Relaxed structures from a DFT study of Sb on Si's site in Si2N2O (Cmc21)

They can include metastable forms and reference structures, such as a clean host or a free molecule. Learned potentials proposed many of the starting structures, and made any amorphous part.

A periodic cell (N64O32SbSi63, charge -1), relaxed in DD-r2SCAN (31.1% exact exchange):
160
Lattice="-4.4162 -8.2106 -9.6588 4.4162 8.2106 -9.6588 13.2486 2.7369 0" pbc="T T T"
N 1.915 -0.679 -17.673
N 6.372 2.054 -17.65
N 11.31 2.076 -17.644
O 8.854 1.125 -17.151
O 13.266 3.885 -17.105
Si 1.587 0.819 -16.902
Si 7.295 0.813 -16.904
Si 10.419 0.833 -16.879
Si 11.697 3.571 -16.879
N 2.074 0.647 -15.288
N 2.47 -2.083 -15.248
N 6.963 0.687 -15.231
N 10.797 0.705 -15.216
N 2.496 3.402 -15.242
N 6.371 3.437 -15.248
N 11.317 3.43 -15.223
O 0.037 -1.14 -14.795
O 4.506 1.611 -14.847
O 8.824 4.358 -14.842
O 8.864 -1.143 -14.723
Si 1.587 -0.805 -14.494
Si 7.308 -0.816 -14.475
Si 10.425 -0.797 -14.476
Si 2.957 1.909 -14.53
Si 6.042 1.929 -14.504
Si 7.286 4.684 -14.522
Si 10.373 4.665 -14.504
Si 11.744 1.95 -14.435
O 13.693 3.788 -13.162
N 2.105 -0.74 -12.874
N 10.617 4.871 -12.858
N 2.52 -3.461 -12.821
N 6.374 -3.417 -12.821
N 6.947 -0.666 -12.81
N 10.791 -0.657 -12.815
N 2.785 2.051 -12.832
N 6.382 2.073 -12.832
N 11.443 2.076 -12.772
N 6.961 4.814 -12.845
N 15.195 7.498 -12.811
O 0.013 -4.351 -12.312
O 4.476 -1.642 -12.263
Si 1.757 0.808 -12.26
O 8.886 1.17 -12.293
O 4.486 4.012 -12.314
O 8.775 6.753 -12.214
Si 1.574 -4.671 -12.072
Si -1.558 -4.643 -12.077
Si 2.916 -1.969 -12.075
Si 6.039 -1.915 -12.062
Si 7.325 0.844 -12.068
Si 10.472 0.88 -12.052
Si 2.95 3.575 -12.081
Si 6.024 3.585 -12.092
Si 7.23 6.327 -12.074
Si 10.32 6.33 -12.051
Sb 12.109 3.899 -11.862
N 1.931 0.693 -10.527
N -1.921 -4.817 -10.414
N 1.946 -4.816 -10.407
N 6.857 -4.798 -10.413
N 2.439 -2.068 -10.431
N 6.385 -2.061 -10.4
N 10.797 0.619 -10.386
N 6.921 0.684 -10.41
N 2.521 3.428 -10.426
N 6.328 3.404 -10.418
N 6.767 6.149 -10.442
N 10.75 6.113 -10.386
N 11.327 8.862 -10.399
N 15.163 8.885 -10.404
N 10.965 3.281 -10.199
O 0.016 -6.635 -9.895
O 4.404 -3.833 -9.893
O 8.841 -1.166 -9.883
O -0.059 -1.022 -9.919
O 4.412 1.566 -9.882
O 8.713 4.489 -9.861
O 13.254 7.041 -9.875
O 4.37 7.116 -9.902
Si -1.549 -6.313 -9.668
Si 1.578 -6.317 -9.652
Si 2.833 -3.553 -9.662
Si 5.974 -3.549 -9.651
Si 10.404 -0.854 -9.652
Si 1.524 -0.79 -9.729
Si 7.287 -0.819 -9.654
Si 2.841 1.905 -9.703
Si 5.976 1.903 -9.662
Si 7.157 4.685 -9.654
Si 5.931 7.407 -9.666
Si 14.818 7.378 -9.659
Si 11.602 1.891 -9.58
Si 10.272 4.635 -9.571
Si 11.683 7.347 -9.647
Si 16.059 10.135 -9.649
N 1.915 -0.655 -8.053
N -1.925 -6.159 -8.012
N 2.461 -3.403 -8.005
N 6.356 -3.411 -7.992
N 6.891 -0.669 -8
N 10.752 -0.708 -7.978
N 2.435 2.065 -8.039
N 6.358 2.058 -7.997
N 6.828 4.812 -7.99
N 11.311 7.52 -7.98
N 15.197 7.545 -7.996
N 11.356 1.989 -7.888
N 10.689 4.788 -7.915
O 0.004 -4.349 -7.491
O 4.403 -1.59 -7.519
O 8.834 1.122 -7.466
O 4.401 3.827 -7.49
O 13.209 3.893 -7.492
O 8.808 6.634 -7.464
Si 2.834 -1.888 -7.282
Si 5.968 -1.905 -7.256
Si 1.525 0.833 -7.277
Si 2.835 3.549 -7.258
Si -1.559 -4.666 -7.249
Si 1.568 -4.652 -7.248
Si 7.268 0.821 -7.238
Si 10.388 0.782 -7.201
Si 5.963 3.548 -7.235
Si 11.652 3.544 -7.224
Si 7.242 6.301 -7.241
Si 10.368 6.309 -7.204
N 2.469 -2.03 -5.612
N 6.338 -2.043 -5.603
N 1.913 0.692 -5.611
N 6.898 0.67 -5.574
N 2.484 3.42 -5.59
N 6.348 3.398 -5.576
N 11.311 3.411 -5.552
N 10.741 0.65 -5.537
N 10.767 6.174 -5.546
O -0.017 -1.147 -5.088
O 4.407 1.586 -5.068
O 8.84 4.337 -5.072
O 8.824 -1.165 -5.04
Si 1.541 -0.808 -4.856
Si 10.39 -0.862 -4.809
Si 7.257 -0.838 -4.819
Si 2.842 1.917 -4.844
Si 5.973 1.898 -4.822
Si 11.671 1.9 -4.822
Si 7.271 4.642 -4.838
Si 10.399 4.658 -4.818
N 1.9 -0.664 -3.194
N 6.876 -0.681 -3.154
N 6.346 2.037 -3.158
N 11.317 2.04 -3.154
N 2.47 2.068 -3.18
O 8.834 1.11 -2.663
O 13.238 3.881 -2.633
Si 1.555 0.834 -2.426
Si 7.27 0.805 -2.408
Si 10.397 0.797 -2.414
Si 11.678 3.546 -2.408
N 1.936 0.677 -0.766

A periodic cell (N64O32SbSi63, charge +1), relaxed in r2SCAN:
160
Lattice="-4.4423 -8.2515 -9.7119 4.4423 8.2515 -9.7119 13.327 2.7505 0" pbc="T T T"
N 1.926 -0.679 -17.739
N 6.383 2.066 -17.747
N 11.389 2.069 -17.737
O 8.888 1.156 -17.274
O 13.326 3.924 -17.219
Si 1.572 0.835 -16.984
Si 7.322 0.829 -16.999
Si 10.45 0.813 -17.017
Si 11.757 3.588 -16.997
N 2.512 -2.066 -15.317
N 1.96 0.695 -15.31
N 6.986 0.69 -15.318
N 10.817 0.651 -15.341
N 2.523 3.434 -15.313
N 6.367 3.445 -15.323
N 11.383 3.436 -15.302
O 0.016 -1.142 -14.855
O 4.485 1.566 -14.895
O 8.855 4.34 -14.919
O 8.882 -1.19 -14.826
Si 10.401 4.703 -14.657
Si 10.448 -0.863 -14.574
Si 1.59 -0.82 -14.576
Si 7.321 -0.827 -14.559
Si 2.936 1.924 -14.588
Si 6.037 1.924 -14.581
Si 11.764 1.878 -14.637
Si 7.299 4.687 -14.587
N 10.66 4.925 -12.961
N 2.499 -3.434 -12.892
N 6.369 -3.433 -12.879
N 1.945 -0.684 -12.893
N 6.957 -0.678 -12.885
N 10.796 -0.737 -12.888
N 11.434 1.919 -12.939
N 2.697 2.063 -12.889
N 6.388 2.076 -12.901
N 7.004 4.823 -12.897
N 15.277 7.55 -12.877
O 13.56 4.173 -12.524
O -0.006 -4.34 -12.391
O 4.443 -1.577 -12.389
O 8.899 1.174 -12.38
O 4.495 4.002 -12.378
O 8.835 6.789 -12.336
Si 1.744 0.852 -12.157
Si -1.567 -4.705 -12.134
Si 1.566 -4.672 -12.137
Si 2.88 -1.934 -12.139
Si 6.014 -1.916 -12.135
Si 10.44 0.749 -12.12
Si 7.317 0.836 -12.14
Si 2.942 3.602 -12.134
Si 6.049 3.595 -12.144
Sb 11.813 3.634 -12.127
Si 7.279 6.351 -12.133
Si 10.387 6.43 -12.124
N -1.934 -4.832 -10.457
N 1.934 -4.824 -10.463
N 6.939 -4.819 -10.457
N 2.5 -2.074 -10.468
N 6.377 -2.064 -10.46
N 1.976 0.683 -10.472
N 6.961 0.689 -10.468
N 2.534 3.431 -10.469
N 6.4 3.429 -10.47
N 6.916 6.182 -10.462
N 10.84 6.165 -10.475
N 11.394 8.926 -10.464
N 15.26 8.93 -10.456
N 10.835 0.665 -10.448
N 11.384 3.429 -10.266
O 0.002 -6.681 -9.959
O 4.438 -3.912 -9.964
O 8.887 -1.169 -9.968
O 0.001 -1.129 -9.997
O 4.461 1.584 -9.955
O 8.872 4.362 -9.96
O 4.43 7.09 -9.953
O 13.336 7.062 -9.967
Si -1.567 -6.346 -9.705
Si 1.57 -6.337 -9.708
Si 2.868 -3.586 -9.71
Si 6.006 -3.579 -9.712
Si 10.453 -0.857 -9.693
Si 1.585 -0.827 -9.721
Si 7.318 -0.826 -9.719
Si 2.898 1.926 -9.701
Si 6.029 1.924 -9.71
Si 7.292 4.681 -9.706
Si 5.996 7.425 -9.701
Si 11.775 7.42 -9.705
Si 14.908 7.409 -9.719
Si 16.19 10.173 -9.706
Si 11.768 1.856 -9.626
Si 10.408 4.716 -9.629
N -1.936 -6.187 -8.032
N 2.499 -3.431 -8.038
N 6.374 -3.429 -8.034
N 1.92 -0.681 -8.044
N 6.949 -0.669 -8.048
N 10.815 -0.692 -8.021
N 11.41 2.038 -7.973
N 2.504 2.062 -8.037
N 6.39 2.076 -8.037
N 6.943 4.824 -8.031
N 10.794 4.825 -7.978
N 11.39 7.563 -8.033
N 15.268 7.555 -8.044
O 4.431 -1.574 -7.555
O -0.001 -4.336 -7.55
O 8.888 1.166 -7.539
O 4.443 3.91 -7.539
O 13.315 3.925 -7.538
O 8.878 6.683 -7.538
Si -1.564 -4.677 -7.279
Si 1.566 -4.671 -7.288
Si 2.863 -1.915 -7.291
Si 6.003 -1.899 -7.314
Si 1.56 0.832 -7.285
Si 7.318 0.838 -7.286
Si 2.876 3.573 -7.283
Si 6.012 3.582 -7.28
Si 11.755 3.581 -7.251
Si 7.31 6.337 -7.281
Si 10.442 0.809 -7.247
Si 10.441 6.353 -7.249
N 2.492 -2.053 -5.615
N 6.372 -2.042 -5.64
N 1.925 0.682 -5.611
N 6.96 0.691 -5.61
N 10.798 0.674 -5.577
N 2.514 3.419 -5.607
N 6.372 3.436 -5.606
N 11.384 3.437 -5.585
N 10.804 6.199 -5.581
O -0.02 -1.17 -5.132
O 8.883 -1.19 -5.083
O 4.448 1.57 -5.108
O 8.88 4.334 -5.104
Si 1.543 -0.827 -4.862
Si 7.317 -0.821 -4.861
Si 2.878 1.903 -4.855
Si 6.014 1.921 -4.855
Si 7.312 4.669 -4.855
Si 10.456 -0.847 -4.836
Si 11.745 1.917 -4.843
Si 10.445 4.676 -4.84
N 1.883 -0.692 -3.182
N 6.937 -0.664 -3.184
N 2.515 2.04 -3.178
N 6.384 2.072 -3.18
N 11.397 2.062 -3.166
O 8.895 1.153 -2.683
O 13.316 3.938 -2.668
Si 1.552 0.826 -2.423
Si 7.325 0.844 -2.426
Si 10.463 0.82 -2.421
Si 11.751 3.582 -2.419
N 1.931 0.678 -0.749

A periodic cell (N64O32SbSi63, net moment 1 μB), relaxed in r2SCAN:
160
Lattice="-4.4423 -8.2515 -9.7119 4.4423 8.2515 -9.7119 13.327 2.7505 0" pbc="T T T"
N 1.919 -0.681 -17.749
N 6.397 2.065 -17.745
N 11.389 2.077 -17.738
O 8.9 1.152 -17.268
O 13.336 3.926 -17.207
Si 1.584 0.832 -16.983
Si 7.335 0.824 -16.997
Si 10.467 0.827 -16.994
Si 11.761 3.59 -16.983
N 2.502 -2.083 -15.324
N 2.025 0.676 -15.331
N 7.011 0.693 -15.314
N 10.839 0.679 -15.32
N 2.527 3.426 -15.315
N 11.383 3.441 -15.307
N 6.39 3.454 -15.327
O 0.028 -1.131 -14.855
O 4.525 1.58 -14.949
O 8.87 4.356 -14.923
O 8.901 -1.182 -14.815
Si 1.6 -0.82 -14.579
Si 7.339 -0.824 -14.554
Si 10.467 -0.833 -14.562
Si 2.98 1.921 -14.601
Si 6.066 1.933 -14.587
Si 11.781 1.92 -14.572
Si 7.321 4.7 -14.594
Si 10.422 4.691 -14.611
O 13.727 4.079 -13.014
N 2.516 -3.455 -12.891
N 6.384 -3.434 -12.882
N 2.023 -0.707 -12.918
N 6.972 -0.673 -12.88
N 10.821 -0.695 -12.883
N 11.46 2.013 -12.892
N 2.831 2.057 -12.889
N 6.395 2.081 -12.901
N 7.017 4.832 -12.904
N 10.671 4.894 -12.935
N 15.279 7.534 -12.875
O 0.002 -4.35 -12.388
O 4.468 -1.603 -12.371
O 8.913 1.181 -12.371
O 4.516 4.062 -12.38
Si 1.781 0.858 -12.26
O 8.839 6.793 -12.304
Si 6.057 3.606 -12.152
Si -1.57 -4.683 -12.136
Si 1.571 -4.684 -12.137
Si 2.902 -1.951 -12.144
Si 6.039 -1.919 -12.131
Si 7.338 0.844 -12.135
Si 10.483 0.822 -12.118
Si 2.977 3.605 -12.141
Si 7.283 6.357 -12.134
Si 10.391 6.382 -12.12
Sb 12.036 3.755 -12.022
N -1.931 -4.838 -10.46
N 1.941 -4.829 -10.462
N 6.919 -4.818 -10.461
N 2.474 -2.067 -10.48
N 6.389 -2.064 -10.458
N 1.925 0.71 -10.538
N 6.959 0.688 -10.465
N 2.546 3.444 -10.477
N 6.371 3.424 -10.469
N 10.832 6.146 -10.454
N 6.862 6.184 -10.477
N 11.399 8.914 -10.456
N 15.25 8.932 -10.457
N 10.836 0.636 -10.439
N 11.16 3.337 -10.238
O 0.01 -6.684 -9.957
O 4.429 -3.885 -9.963
O 8.883 -1.186 -9.954
O -0.04 -1.086 -9.985
O 4.411 7.113 -9.961
O 13.337 7.053 -9.954
O 4.441 1.56 -9.946
O 8.806 4.431 -9.936
Si 1.548 -0.803 -9.758
Si -1.56 -6.347 -9.711
Si 1.58 -6.344 -9.705
Si 2.855 -3.573 -9.714
Si 6.003 -3.572 -9.708
Si 10.452 -0.865 -9.696
Si 7.319 -0.826 -9.711
Si 2.871 1.924 -9.729
Si 6.011 1.915 -9.711
Si 7.236 4.694 -9.704
Si 5.977 7.435 -9.707
Si 11.766 7.398 -9.7
Si 14.908 7.412 -9.716
Si 16.171 10.18 -9.704
Si 11.71 1.865 -9.615
Si 10.359 4.686 -9.617
N 1.92 -0.664 -8.077
N 2.471 2.071 -8.061
N -1.93 -6.191 -8.04
N 2.488 -3.421 -8.045
N 6.379 -3.429 -8.035
N 6.94 -0.673 -8.043
N 10.806 -0.708 -8.016
N 6.384 2.069 -8.036
N 6.903 4.829 -8.029
N 10.76 4.817 -7.958
N 11.389 7.557 -8.025
N 15.274 7.569 -8.041
N 11.418 2.007 -7.936
O 4.429 -1.577 -7.56
O 0.002 -4.344 -7.545
O 8.883 1.153 -7.522
O 4.432 3.884 -7.539
O 13.294 3.924 -7.543
O 8.868 6.686 -7.525
Si -1.564 -4.683 -7.282
Si 1.573 -4.67 -7.288
Si 2.855 -1.901 -7.309
Si 6.001 -1.908 -7.3
Si 1.54 0.837 -7.301
Si 7.31 0.83 -7.279
Si 2.861 3.571 -7.289
Si 6.001 3.573 -7.275
Si 11.733 3.569 -7.254
Si 7.297 6.335 -7.282
Si 10.439 0.791 -7.234
Si 10.433 6.348 -7.242
N 6.372 -2.05 -5.632
N 2.491 -2.043 -5.63
N 1.917 0.691 -5.626
N 6.95 0.679 -5.603
N 10.796 0.661 -5.564
N 2.509 3.429 -5.612
N 6.373 3.423 -5.603
N 11.384 3.433 -5.578
N 10.812 6.205 -5.573
O -0.019 -1.171 -5.124
O 8.881 -1.189 -5.083
O 4.437 1.572 -5.104
O 8.885 4.336 -5.104
Si 1.546 -0.82 -4.871
Si 7.311 -0.836 -4.851
Si 2.866 1.914 -4.862
Si 7.313 4.662 -4.858
Si 10.454 -0.863 -4.831
Si 6.008 1.91 -4.849
Si 11.743 1.91 -4.842
Si 10.451 4.678 -4.839
N 1.899 -0.679 -3.195
N 6.934 -0.682 -3.174
N 2.499 2.06 -3.186
N 6.38 2.056 -3.174
N 11.392 2.053 -3.165
O 8.89 1.137 -2.686
O 13.314 3.924 -2.661
Si 1.557 0.832 -2.429
Si 7.319 0.822 -2.422
Si 10.459 0.807 -2.424
Si 11.748 3.573 -2.418
N 1.935 0.68 -0.757

A periodic cell (N64O32SbSi63, charge -1), relaxed in r2SCAN:
160
Lattice="-4.4423 -8.2515 -9.7119 4.4423 8.2515 -9.7119 13.327 2.7505 0" pbc="T T T"
N 1.918 -0.686 -17.767
N 6.403 2.063 -17.744
N 11.386 2.085 -17.737
O 8.906 1.148 -17.256
O 13.345 3.921 -17.203
Si 1.596 0.824 -16.993
Si 7.34 0.819 -16.996
Si 10.479 0.838 -16.971
Si 11.768 3.591 -16.969
N 2.086 0.65 -15.37
N 2.491 -2.093 -15.329
N 7.015 0.694 -15.312
N 10.855 0.709 -15.299
N 2.519 3.42 -15.322
N 6.397 3.457 -15.328
N 11.387 3.451 -15.303
O 0.036 -1.151 -14.882
O 4.535 1.598 -14.94
O 8.871 4.361 -14.945
O 8.917 -1.167 -14.813
Si 1.596 -0.811 -14.574
Si 7.353 -0.821 -14.554
Si 10.485 -0.804 -14.555
Si 2.981 1.915 -14.608
Si 6.076 1.937 -14.583
Si 7.33 4.706 -14.602
Si 10.425 4.687 -14.585
Si 11.811 1.959 -14.514
O 13.785 3.843 -13.237
N 2.542 -3.481 -12.889
N 6.402 -3.436 -12.888
N 2.105 -0.745 -12.939
N 6.995 -0.671 -12.877
N 10.845 -0.664 -12.882
N 2.824 2.056 -12.897
N 6.413 2.082 -12.9
N 7.013 4.838 -12.913
N 10.644 4.894 -12.927
N 15.279 7.53 -12.878
N 11.513 2.08 -12.843
O 0.013 -4.355 -12.389
O 8.938 1.192 -12.366
O 4.515 4.054 -12.389
O 4.501 -1.629 -12.344
Si 1.772 0.818 -12.324
O 8.823 6.818 -12.284
Si 6.059 3.606 -12.157
Si -1.566 -4.665 -12.142
Si 1.581 -4.693 -12.137
Si 2.934 -1.977 -12.142
Si 6.072 -1.923 -12.128
Si 7.369 0.85 -12.133
Si 10.532 0.885 -12.118
Si 2.974 3.595 -12.147
Si 7.274 6.362 -12.139
Si 10.372 6.365 -12.118
Sb 12.181 3.934 -11.928
N 1.936 0.7 -10.579
N -1.924 -4.84 -10.468
N 1.949 -4.838 -10.462
N 6.907 -4.82 -10.467
N 2.465 -2.076 -10.485
N 6.413 -2.069 -10.455
N 6.968 0.689 -10.464
N 2.545 3.447 -10.48
N 6.358 3.423 -10.473
N 6.817 6.181 -10.495
N 11.401 8.908 -10.453
N 15.244 8.931 -10.458
N 10.853 0.624 -10.439
N 10.805 6.145 -10.441
N 11.048 3.3 -10.242
O 0.015 -6.686 -9.958
O 4.431 -3.872 -9.956
O -0.055 -1.05 -9.981
O 4.396 7.131 -9.966
O 8.892 -1.191 -9.948
O 4.439 1.556 -9.943
O 8.767 4.487 -9.928
O 13.332 7.057 -9.938
Si 1.535 -0.796 -9.78
Si 2.861 1.914 -9.752
Si 1.586 -6.35 -9.705
Si -1.557 -6.346 -9.72
Si 2.852 -3.573 -9.713
Si 6.008 -3.569 -9.704
Si 10.464 -0.861 -9.704
Si 7.332 -0.825 -9.706
Si 6.01 1.911 -9.713
Si 7.203 4.705 -9.706
Si 5.964 7.441 -9.718
Si 11.754 7.382 -9.699
Si 14.904 7.412 -9.711
Si 16.156 10.183 -9.701
Si 11.677 1.896 -9.628
Si 10.333 4.655 -9.62
N -1.929 -6.192 -8.053
N 1.921 -0.659 -8.093
N 2.457 2.074 -8.078
N 2.483 -3.421 -8.046
N 6.388 -3.429 -8.034
N 6.94 -0.674 -8.042
N 10.807 -0.715 -8.018
N 6.388 2.066 -8.038
N 6.879 4.833 -8.031
N 10.742 4.811 -7.952
N 11.385 7.555 -8.021
N 15.28 7.58 -8.037
N 11.435 1.993 -7.925
O 4.43 -1.581 -7.571
O 0.003 -4.353 -7.543
O 8.887 1.147 -7.516
O 4.428 3.865 -7.541
O 13.286 3.93 -7.543
O 8.861 6.686 -7.513
Si -1.568 -4.689 -7.287
Si 1.574 -4.673 -7.287
Si 2.853 -1.896 -7.321
Si 6.002 -1.913 -7.296
Si 1.532 0.839 -7.315
Si 7.313 0.827 -7.277
Si 2.854 3.569 -7.296
Si 5.998 3.568 -7.274
Si 11.723 3.563 -7.263
Si 7.288 6.333 -7.28
Si 10.448 0.787 -7.238
Si 10.428 6.342 -7.241
N 6.367 -2.051 -5.632
N 2.49 -2.037 -5.64
N 1.914 0.697 -5.638
N 6.947 0.675 -5.601
N 10.795 0.654 -5.563
N 2.507 3.438 -5.617
N 6.378 3.416 -5.603
N 11.386 3.43 -5.579
N 10.823 6.208 -5.572
O -0.019 -1.171 -5.126
O 8.875 -1.189 -5.076
O 4.433 1.575 -5.105
O 8.892 4.341 -5.109
Si 1.546 -0.814 -4.881
Si 2.86 1.924 -4.869
Si 7.315 4.662 -4.863
Si 10.45 -0.87 -4.833
Si 7.301 -0.845 -4.845
Si 6.007 1.904 -4.848
Si 11.741 1.907 -4.848
Si 10.459 4.679 -4.843
N 1.899 -0.67 -3.208
N 6.923 -0.688 -3.169
N 6.377 2.044 -3.173
N 11.391 2.048 -3.168
N 2.492 2.075 -3.194
O 8.887 1.13 -2.688
O 13.315 3.919 -2.657
Si 1.561 0.839 -2.438
Si 7.315 0.809 -2.42
Si 10.457 0.801 -2.426
Si 11.749 3.565 -2.42
N 1.939 0.682 -0.767
